Relaxed structures: AlN/In0.1875Al0.8125N on AlN(0001)

Each layer is strained to the substrate's lattice, and an alloy is one quasirandom cell.

A superlattice of the two layers (Al42In6N48), relaxed in r2SCAN:
96
Lattice="6.204 0 0 -3.102 5.3728 0 0 0 30.5227" pbc="T T T"
N 1.552 0.868 0.635
N 4.651 0.868 0.635
N 0 3.602 0.592
N 3.102 3.58 0.83
Al 0 1.791 1.202
Al 3.102 1.758 1.263
Al -1.532 4.477 1.29
Al 1.532 4.477 1.29
N 0 1.793 3.105
N 3.102 1.773 3.143
N -1.537 4.477 3.16
N 1.537 4.477 3.16
Al 1.547 0.896 3.733
Al 4.657 0.896 3.733
Al 0 3.573 3.748
Al 3.102 3.575 3.714
N 1.547 0.897 5.612
N 4.657 0.897 5.612
N 0 3.576 5.622
N 3.102 3.579 5.602
Al 0 1.788 6.214
Al 3.102 1.791 6.199
Al -1.554 4.477 6.199
Al 1.554 4.477 6.199
N 0 1.79 8.09
N 3.102 1.791 8.08
N -1.552 4.48 8.08
N 1.552 4.48 8.08
Al 1.553 0.897 8.679
Al 4.651 0.897 8.679
Al 0 3.584 8.669
Al 3.102 3.582 8.668
N 0 3.586 10.545
N 3.102 3.584 10.544
N 1.553 0.9 10.562
N 4.651 0.9 10.562
Al 0 1.801 11.147
Al -1.552 4.474 11.137
Al 1.552 4.474 11.137
Al 3.102 1.803 11.156
N 0 1.808 13.029
N 3.102 1.811 13.044
N -1.553 4.47 13.011
N 1.553 4.47 13.011
Al 1.547 0.888 13.589
Al 4.658 0.888 13.589
Al 0 3.6 13.625
Al 3.102 3.607 13.646
N 1.538 0.761 15.427
N 4.666 0.761 15.427
N 0 3.701 15.515
N 3.102 3.717 15.558
Al -1.533 4.492 16.18
Al 1.533 4.492 16.18
In 0 1.786 16.317
In 3.102 1.77 16.275
N -1.425 4.566 18.102
N 1.425 4.566 18.102
N 3.102 1.658 18.382
N 0 1.791 18.456
Al 1.56 0.867 18.946
Al 4.645 0.867 18.946
Al 0 3.627 18.866
In 3.102 3.64 18.912
N 1.553 0.871 20.844
N 4.651 0.871 20.844
N 0 3.603 20.785
N 3.102 3.581 21.017
Al 0 1.798 21.405
Al 3.102 1.768 21.472
Al -1.533 4.472 21.482
Al 1.533 4.472 21.482
N 0 1.806 23.31
N -1.539 4.467 23.346
N 1.539 4.467 23.346
N 3.102 1.791 23.362
Al 1.543 0.885 23.908
Al 4.661 0.885 23.908
Al 3.102 3.597 23.946
Al 0 3.588 23.957
N 1.533 0.761 25.746
N 4.671 0.761 25.746
N 0 3.694 25.843
N 3.102 3.712 25.867
Al -1.536 4.488 26.497
Al 1.536 4.488 26.497
In 0 1.783 26.648
In 3.102 1.768 26.589
N -1.427 4.564 28.423
N 1.427 4.564 28.423
N 3.102 1.659 28.7
N 0 1.792 28.781
Al 0 3.629 29.191
In 3.102 3.64 29.241
Al 1.56 0.866 29.263
Al 4.644 0.866 29.263

A superlattice of the two layers (Al44In4N48), relaxed in r2SCAN:
96
Lattice="6.204 0 0 -3.102 5.3728 0 0 0 30.5227" pbc="T T T"
N 0 1.79 0.587
N 3.102 1.77 0.625
N -1.538 4.475 0.641
N 1.538 4.475 0.641
Al 1.547 0.893 1.225
Al 4.657 0.893 1.225
Al 0 3.57 1.237
Al 3.102 3.572 1.207
N 1.547 0.893 3.118
N 4.657 0.893 3.118
N 0 3.571 3.125
N 3.102 3.575 3.108
Al 0 1.785 3.729
Al 3.102 1.787 3.715
Al -1.553 4.471 3.714
Al 1.553 4.471 3.714
N 0 1.786 5.62
N 3.102 1.787 5.61
N -1.552 4.473 5.61
N 1.552 4.473 5.61
Al 1.553 0.89 6.214
Al 4.651 0.89 6.214
Al 0 3.58 6.213
Al 3.102 3.578 6.213
N 1.553 0.891 8.108
N 4.651 0.891 8.108
N 0 3.581 8.107
N 3.102 3.579 8.107
Al 0 1.788 8.702
Al 3.102 1.789 8.712
Al -1.552 4.474 8.712
Al 1.552 4.474 8.712
N 0 1.79 10.591
N 3.102 1.792 10.607
N -1.553 4.475 10.607
N 1.553 4.475 10.607
Al 1.546 0.897 11.199
Al 4.658 0.897 11.199
Al 0 3.575 11.201
Al 3.102 3.58 11.22
N 1.541 0.901 13.088
N 4.662 0.901 13.088
N 0 3.572 13.089
N 3.102 3.582 13.127
Al 0 1.791 13.721
Al 3.102 1.77 13.692
Al -1.534 4.488 13.692
Al 1.534 4.488 13.692
N 3.102 1.652 15.567
N 0 1.792 15.649
N -1.43 4.551 15.566
N 1.43 4.551 15.566
Al 0 3.596 16.245
Al 1.561 0.893 16.251
Al 4.643 0.893 16.251
In 3.102 3.583 16.297
N 1.557 0.899 18.181
N 4.647 0.899 18.181
N 0 3.592 18.166
N 3.102 3.587 18.402
Al 0 1.802 18.79
Al -1.53 4.49 18.842
Al 1.53 4.49 18.842
Al 3.102 1.778 18.857
N 0 1.811 20.705
N -1.538 4.483 20.724
N 1.538 4.483 20.724
N 3.102 1.798 20.755
Al 1.544 0.894 21.313
Al 4.66 0.894 21.313
Al 0 3.6 21.346
Al 3.102 3.61 21.331
N 1.535 0.77 23.16
N 4.67 0.77 23.16
N 0 3.702 23.247
N 3.102 3.722 23.27
Al -1.536 4.495 23.914
Al 1.536 4.495 23.914
In 3.102 1.782 24.013
In 0 1.792 24.07
N -1.429 4.563 25.857
N 1.429 4.564 25.857
N 3.102 1.661 26.134
N 0 1.793 26.217
Al 0 3.63 26.633
Al 1.56 0.866 26.705
Al 4.644 0.866 26.705
In 3.102 3.64 26.693
N 1.553 0.867 28.616
N 4.651 0.867 28.616
N 0 3.601 28.575
N 3.102 3.579 28.814
Al 0 1.79 29.191
Al 3.102 1.757 29.254
Al -1.531 4.476 29.281
Al 1.531 4.476 29.281
